Relaxed crystal structures

LiZr3In4 (P4/mmm), relaxed in PBEsol:
{"group": "P4/mmm", "cell": {"a": 3.184, "c": 16.021}, "sites": [["Li", "1a", 0, 0, 0], ["Zr", "1b", 0, 0, 0.5], ["Zr", "2g", 0, 0, 0.2349], ["In", "2h", 0.5, 0.5, 0.1039], ["In", "2h", 0.5, 0.5, 0.3676]]}
